Relaxed point defects in In2Mo3O12 (Pbcn)

Each is one defect in a periodic cell, named by the atoms that it adds and removes. Nearby atoms may have rearranged, and its site needn't be the most stable one. Unless it was free, the lattice is the bulk crystal's, which may come from another functional.

One O vacancy (In16Mo24O95), relaxed in HSE06:
135
Lattice="0 9.6813 9.7811 0 9.6813 -9.7811 -13.5316 -9.6813 0" pbc="T T T"
Mo -8.736 3.751 -8.644
O -2.162 8.313 -7.686
O -11.526 -1.025 -7.021
O -8.941 3.548 -6.912
O -5.935 8.432 -6.222
Mo -4.782 3.822 -6.008
Mo -1.928 8.617 -5.976
O -4.881 5.553 -5.767
O -1.807 10.342 -5.726
O -6.284 3.086 -5.515
O -0.453 7.833 -5.454
In -11.94 -2.416 -5.166
In -8.327 2.44 -5.201
O -3.471 3.157 -5.061
O -3.259 7.976 -5.048
O -10.302 1.768 -4.765
O -10.004 6.507 -4.759
In -5.212 7.29 -4.578
In -1.61 12.107 -4.535
O -13.089 1.809 -4.202
O -7.221 6.602 -4.208
O -11.662 -0.657 -4.027
O -8.626 4.141 -3.94
Mo -11.568 1.076 -3.775
Mo -8.735 5.877 -3.739
O -7.65 1.228 -3.6
O -12.704 6.059 -3.632
O -12.418 -3.74 -3.533
O -5.592 -0.741 -3.258
O -1.024 4.042 -3.259
O -5.638 8.975 -3.32
O -1.218 13.772 -3.236
O -2.266 1.365 -2.865
O -4.558 6.232 -2.84
O -2.226 11.016 -2.808
Mo -6.77 9.995 -2.461
Mo -13.373 -4.682 -2.38
Mo -6.77 0.265 -2.441
Mo -0.034 14.791 -2.448
O -9.04 -3.417 -2.152
O -11.267 1.387 -2.079
O -9.043 6.257 -2.051
O -7.904 -0.754 -1.586
O -12.421 4.104 -1.585
O -7.931 8.985 -1.624
O -12.373 -5.756 -1.454
O -5.95 1.319 -1.32
O -0.709 6.1 -1.322
O -5.887 10.963 -1.31
O -0.86 15.852 -1.332
Mo -2.037 1.029 -1.159
Mo -4.82 5.909 -1.139
Mo -1.944 10.696 -1.108
O -4.898 4.181 -0.896
O -1.892 8.966 -0.869
O -4.857 13.813 -0.886
O -6.363 -3.141 -0.667
O -0.491 1.641 -0.66
O -6.341 6.625 -0.664
O -0.408 11.391 -0.655
In -8.383 -2.446 -0.354
In -11.935 2.426 -0.33
In -8.367 7.334 -0.334
O -3.279 1.783 -0.18
O -3.515 6.576 -0.179
In -11.929 -7.696 -0.088
O -3.208 11.406 -0.127
O -3.568 16.233 -0.086
O -10.327 -1.745 0.105
O -9.981 3.137 0.098
O -10.282 8.261 0.156
O -9.996 -6.787 0.282
In -5.215 2.458 0.322
In -1.541 7.201 0.291
In -5.162 12.096 0.339
In -1.62 16.972 0.301
O -13.15 8.215 0.469
O -13.106 -1.694 0.696
O -7.201 3.232 0.668
O -7.187 12.771 0.683
O -8.77 -4.221 0.755
O -11.584 0.71 0.881
O -8.773 5.622 0.862
Mo -11.651 8.849 1.045
Mo -11.557 -1.026 1.121
Mo -8.759 3.881 1.102
O -7.681 -1.297 1.312
O -12.61 3.589 1.33
O -7.609 8.423 1.319
O -12.683 -6.321 1.421
O -1.091 5.496 1.512
O -5.693 0.763 1.56
O -5.584 10.425 1.617
O -1.043 15.331 1.559
O -2.212 8.277 2.046
O -4.538 3.495 2.069
O -4.529 13.182 2.069
Mo -13.523 -5.183 2.441
Mo -6.82 -0.261 2.424
Mo -13.445 4.642 2.44
Mo -6.75 9.429 2.458
O -11.252 -1.378 2.81
O -9.049 3.517 2.789
O -12.36 -4.138 3.236
O -12.271 5.692 3.222
O -7.959 0.761 3.275
O -7.905 10.462 3.272
O -0.918 3.617 3.633
O -5.908 8.424 3.61
O -0.771 13.357 3.61
Mo -1.934 8.663 3.731
Mo -4.816 3.803 3.771
O -1.866 10.402 3.948
O -4.8 5.531 4.053
O -6.38 3.159 4.193
O -0.407 7.957 4.194
In -11.943 -2.466 4.52
In -8.392 2.45 4.538
O -3.587 3.023 4.747
O -3.202 7.986 4.734
O -9.913 6.755 4.909
O -10.299 1.717 5.062
In -5.133 7.281 5.236
In -1.531 12.119 5.207
O -13.097 1.648 5.553
O -7.148 6.567 5.553
O -11.585 -0.76 5.743
O -8.754 4.224 5.669
Mo -8.731 5.952 5.936
Mo -11.561 0.969 6.023
O -7.612 1.354 6.199
O -4.502 6.219 6.988
O -11.304 1.253 7.726
Mo -4.815 5.866 8.674
O -2.063 8.975 8.878
